Relaxed structures from a DFT study of these cases:
- Ru in place of one Ni atom 0.1 Å below the Ni/Si-terminated NiSi(010) surface; axes b < a < c
- Ru in place of one Ni atom 1.6 Å below the Ni/Si-terminated NiSi(010) surface; axes b < a < c
- Ru in place of one Ni atom 3.3 Å below the Ni/Si-terminated NiSi(010) surface; axes b < a < c
- Ru in place of one Ni atom 5.0 Å below the Ni/Si-terminated NiSi(010) surface; axes b < a < c

They can include metastable forms, forms that only their symmetry keeps from distorting, and reference structures, such as a clean host or a free molecule. Many lattices were held, and may come from another functional. Learned potentials proposed many of the starting structures, and made any amorphous part.

A slab (27 Ni, 1 Ru and 28 Si atoms), relaxed in rev-vdW-DF2 with the first 16 atoms held:
56
Lattice="7.6088 0 0 -0.6272 7.5829 0 0 0 23.6" pbc="T T F"
Ni 6.301 1.15 5.5
Ni 0.941 2.583 5.5
Si 3.208 2.787 5.5
Si 6.317 3.427 5.5
Ni 2.183 4.942 5.5
Ni 4.431 6.374 5.5
Si 6.699 6.578 5.5
Si 2.199 7.218 5.5
Si 4.782 0.365 7.181
Si 0.283 1.005 7.181
Ni 2.55 1.209 7.181
Ni 4.799 2.641 7.181
Si 0.664 4.156 7.181
Si 3.774 4.796 7.181
Ni 6.041 5 7.181
Ni 0.681 6.433 7.181
Si 3.198 2.79 8.839
Si 6.32 3.413 8.837
Si 6.689 6.581 8.835
Si 2.203 7.204 8.835
Ni 6.292 1.14 8.88
Ni 0.934 2.572 8.866
Ni 2.173 4.93 8.876
Ni 4.422 6.361 8.865
Si 4.755 0.363 10.518
Si 0.298 0.979 10.515
Ni 2.556 1.205 10.52
Ni 4.79 2.648 10.524
Si 0.642 4.152 10.528
Si 3.783 4.777 10.527
Ni 6.05 5.005 10.51
Ni 0.683 6.434 10.52
Ni 6.293 1.144 12.133
Ni 0.915 2.561 12.192
Si 3.174 2.777 12.205
Si 6.338 3.437 12.19
Ni 2.174 4.936 12.168
Ni 4.43 6.371 12.176
Si 6.696 6.594 12.206
Si 2.195 7.203 12.211
Ni 4.812 2.648 13.774
Si 3.798 4.756 13.843
Si 4.792 0.369 13.865
Si 0.204 1.037 13.937
Ni 2.518 1.17 13.861
Si 0.69 4.174 13.872
Ni 6.063 5.016 13.874
Ni 0.65 6.446 13.89
Ni 0.975 2.594 15.428
Ni 2.218 4.866 15.41
Ni 4.375 6.295 15.415
Si 3.289 2.761 15.53
Si 6.417 3.471 15.518
Si 6.651 6.665 15.547
Si 2.282 7.165 15.484
Ru 6.157 1.16 15.611

A slab (27 Ni, 1 Ru and 28 Si atoms), relaxed in rev-vdW-DF2 with the first 16 atoms held:
56
Lattice="7.6088 0 0 -0.6272 7.5829 0 0 0 23.6" pbc="T T F"
Ni 6.301 1.15 5.5
Ni 0.941 2.583 5.5
Si 3.208 2.787 5.5
Si 6.317 3.427 5.5
Ni 2.183 4.942 5.5
Ni 4.431 6.374 5.5
Si 6.699 6.578 5.5
Si 2.199 7.218 5.5
Si 4.782 0.365 7.181
Si 0.283 1.005 7.181
Ni 2.55 1.209 7.181
Ni 4.799 2.641 7.181
Si 0.664 4.156 7.181
Si 3.774 4.796 7.181
Ni 6.041 5 7.181
Ni 0.681 6.433 7.181
Si 3.195 2.787 8.834
Si 6.32 3.413 8.838
Si 6.688 6.584 8.837
Si 2.204 7.206 8.835
Ni 6.291 1.139 8.873
Ni 0.928 2.574 8.872
Ni 2.174 4.93 8.873
Ni 4.424 6.364 8.872
Si 4.753 0.371 10.52
Si 0.283 0.984 10.53
Ni 2.553 1.214 10.51
Ni 4.797 2.644 10.525
Si 0.637 4.164 10.523
Si 3.779 4.765 10.518
Ni 6.046 5.001 10.515
Ni 0.681 6.442 10.518
Ni 4.428 6.359 12.147
Ni 6.285 1.128 12.182
Ni 0.919 2.59 12.158
Si 3.201 2.778 12.219
Si 6.315 3.405 12.202
Ni 2.178 4.944 12.159
Si 6.694 6.576 12.206
Si 2.2 7.215 12.206
Ni 6.036 4.988 13.839
Si 4.823 0.313 13.895
Si 0.239 1.034 13.912
Ni 4.809 2.665 13.893
Si 0.663 4.157 13.871
Si 3.76 4.82 13.852
Ni 0.635 6.421 13.894
Ru 2.556 1.199 13.996
Ni 6.266 1.104 15.463
Ni 0.843 2.651 15.5
Si 6.32 3.429 15.538
Ni 2.149 4.916 15.461
Ni 4.447 6.259 15.474
Si 6.667 6.611 15.546
Si 3.179 2.932 15.556
Si 2.344 7.12 15.567

A slab (27 Ni, 1 Ru and 28 Si atoms), relaxed in rev-vdW-DF2 with the first 16 atoms held:
56
Lattice="7.6088 0 0 -0.6272 7.5829 0 0 0 23.6" pbc="T T F"
Ni 6.301 1.15 5.5
Ni 0.941 2.583 5.5
Si 3.208 2.787 5.5
Si 6.317 3.427 5.5
Ni 2.183 4.942 5.5
Ni 4.431 6.374 5.5
Si 6.699 6.578 5.5
Si 2.199 7.218 5.5
Si 4.782 0.365 7.181
Si 0.283 1.005 7.181
Ni 2.55 1.209 7.181
Ni 4.799 2.641 7.181
Si 0.664 4.156 7.181
Si 3.774 4.796 7.181
Ni 6.041 5 7.181
Ni 0.681 6.433 7.181
Si 3.203 2.793 8.842
Si 6.324 3.416 8.834
Si 6.686 6.587 8.831
Si 2.213 7.198 8.831
Ni 6.291 1.142 8.872
Ni 0.933 2.569 8.876
Ni 2.17 4.931 8.871
Ni 4.426 6.36 8.866
Si 4.761 0.369 10.524
Si 0.28 0.965 10.527
Ni 2.58 1.181 10.485
Ni 4.811 2.661 10.525
Si 0.631 4.176 10.519
Si 3.78 4.787 10.523
Ni 6.039 5.012 10.504
Ni 0.672 6.435 10.515
Ni 6.259 1.106 12.189
Ru 0.947 2.563 12.211
Si 3.257 2.779 12.226
Si 6.305 3.44 12.228
Ni 2.213 4.967 12.186
Ni 4.423 6.372 12.185
Si 6.691 6.543 12.222
Si 2.178 7.234 12.219
Si 4.797 0.359 13.914
Si 0.274 0.967 13.907
Ni 2.583 1.152 13.948
Ni 4.801 2.649 13.894
Si 0.652 4.194 13.91
Si 3.783 4.821 13.902
Ni 6.036 5.011 13.916
Ni 0.664 6.438 13.909
Ni 0.918 2.558 15.405
Ni 6.28 1.128 15.465
Si 3.168 2.86 15.495
Si 6.384 3.393 15.523
Ni 2.163 4.909 15.457
Ni 4.424 6.339 15.482
Si 2.295 7.161 15.546
Si 6.667 6.651 15.57

A slab (27 Ni, 1 Ru and 28 Si atoms), relaxed in rev-vdW-DF2 with the first 16 atoms held:
56
Lattice="7.6088 0 0 -0.6272 7.5829 0 0 0 23.6" pbc="T T F"
Ni 6.301 1.15 5.5
Ni 0.941 2.583 5.5
Si 3.208 2.787 5.5
Si 6.317 3.427 5.5
Ni 2.183 4.942 5.5
Ni 4.431 6.374 5.5
Si 6.699 6.578 5.5
Si 2.199 7.218 5.5
Si 4.782 0.365 7.181
Si 0.283 1.005 7.181
Ni 2.55 1.209 7.181
Ni 4.799 2.641 7.181
Si 0.664 4.156 7.181
Si 3.774 4.796 7.181
Ni 6.041 5 7.181
Ni 0.681 6.433 7.181
Ni 0.909 2.594 8.844
Si 3.205 2.808 8.841
Si 6.322 3.413 8.84
Si 6.693 6.564 8.84
Si 2.217 7.191 8.828
Ni 6.283 1.126 8.879
Ni 2.182 4.936 8.875
Ni 4.44 6.348 8.86
Si 4.787 0.338 10.546
Si 0.245 0.982 10.546
Ru 2.559 1.205 10.546
Ni 4.833 2.682 10.542
Si 0.665 4.133 10.547
Si 3.781 4.806 10.546
Ni 6.053 4.994 10.542
Ni 0.647 6.403 10.543
Ni 6.283 1.129 12.206
Ni 0.91 2.602 12.249
Si 3.208 2.81 12.244
Si 6.318 3.42 12.248
Ni 2.186 4.936 12.221
Ni 4.444 6.346 12.233
Si 6.698 6.558 12.249
Si 2.22 7.187 12.256
Si 4.79 0.368 13.913
Si 0.281 1.002 13.901
Ni 2.554 1.2 13.896
Ni 4.788 2.643 13.909
Si 0.657 4.17 13.918
Si 3.786 4.791 13.923
Ni 6.048 4.995 13.927
Ni 0.678 6.44 13.92
Ni 0.915 2.556 15.45
Ni 6.281 1.128 15.463
Si 3.164 2.837 15.544
Ni 2.167 4.916 15.459
Ni 4.41 6.352 15.468
Si 2.277 7.197 15.544
Si 6.384 3.391 15.55
Si 6.661 6.659 15.553
